Relaxed surfaces of KHf20HTe8 (Pm)

Miller indices refer to the conventional cell with roughly a = 7.5 Å, b = 13.9 Å, c = 7.5 Å, beta = 90.0°. A slab's termination, or an adsorbate's site, needn't be the most stable one. Unless it was free, the lattice is the bulk crystal's, which may come from another functional.

A (010) slab (2 H, 40 Hf, 2 K and 16 Te atoms), relaxed in r2SCAN+rVV10:
60
Lattice="7.4873 0 0 -0.001 14.9397 0 0 0 29.4724" pbc="T T F"
K 0.01 14.938 7.852
Te 1.872 13.059 10.147
Te 1.872 1.878 10.151
Te 5.615 1.858 10.161
Te 1.871 5.59 10.153
Te 5.616 5.603 10.158
Te 1.871 9.346 10.157
Te 5.615 9.327 10.165
Te 5.615 13.073 10.151
Hf 3.752 3.745 11.496
Hf 7.479 3.743 11.497
Hf 0.013 7.465 11.471
Hf 3.73 7.465 11.474
Hf 3.751 11.195 11.494
Hf 7.479 11.197 11.496
Hf 0.014 14.934 11.54
Hf 3.729 14.934 11.487
Hf 5.611 1.822 13.216
Hf 1.873 1.888 13.243
Hf 1.872 5.605 13.236
Hf 5.614 5.649 13.236
Hf 5.614 9.288 13.215
Hf 1.873 9.356 13.241
Hf 1.873 13.074 13.239
Hf 5.612 13.116 13.235
Hf 0.021 0.006 14.74
Hf 3.722 0.006 14.735
H 5.616 3.064 14.737
Hf 0.023 3.754 14.738
Hf 3.72 3.755 14.736
Hf 0.02 7.476 14.732
Hf 3.722 7.476 14.737
H 5.615 10.534 14.736
Hf 0.023 11.224 14.734
Hf 3.719 11.224 14.736
Hf 1.873 1.886 16.231
Hf 1.873 5.604 16.234
Hf 5.613 5.646 16.237
Hf 1.872 9.358 16.229
Hf 1.871 13.075 16.236
Hf 5.614 13.119 16.237
Hf 5.615 1.818 16.258
Hf 5.61 9.291 16.256
Hf 0.014 7.464 17.932
Hf 3.752 3.725 17.978
Hf 7.48 3.727 17.976
Hf 3.73 7.464 17.986
Hf 3.751 11.215 17.977
Hf 7.478 11.213 17.975
Hf 0.013 14.935 18.001
Hf 3.729 14.935 17.998
Te 1.872 1.877 19.315
Te 5.616 1.857 19.307
Te 1.872 5.589 19.326
Te 5.616 5.603 19.321
Te 1.872 9.348 19.321
Te 5.615 9.328 19.311
Te 1.871 13.06 19.319
Te 5.615 13.073 19.314
K 0.01 7.468 21.62

A (010) slab (1 H, 20 Hf, 1 K and 8 Te atoms), relaxed in r2SCAN+rVV10 with the first 13 atoms held:
30
Lattice="7.4698 0 0 0.0005 7.4873 0 0 0 27.1019" pbc="T T F"
Hf 3.718 0.024 12.366
Hf 7.464 0.019 12.366
Hf 3.717 3.718 12.366
Hf 7.465 3.723 12.366
H 4.395 5.615 12.366
Hf 1.864 1.873 13.862
Hf 5.584 1.874 13.857
Hf 1.826 5.613 13.863
Hf 5.649 5.611 13.881
Hf 0.006 0.015 15.58
Hf 0.006 3.73 15.622
Hf 3.735 3.751 15.611
Hf 3.736 7.481 15.606
Te 1.88 1.872 7.791
Te 5.593 1.872 7.796
Te 1.869 5.614 7.797
Te 5.611 5.614 7.804
Hf 0.005 0.012 9.102
Hf 0.005 3.73 9.107
Hf 3.735 3.75 9.123
Hf 3.735 7.48 9.12
Hf 5.652 5.615 10.849
Hf 1.864 1.871 10.869
Hf 5.586 1.872 10.875
Hf 1.822 5.615 10.869
Te 5.611 5.614 16.949
Te 1.883 1.874 16.968
Te 5.591 1.874 16.963
Te 1.87 5.615 16.961
K 0.001 0.007 19.192
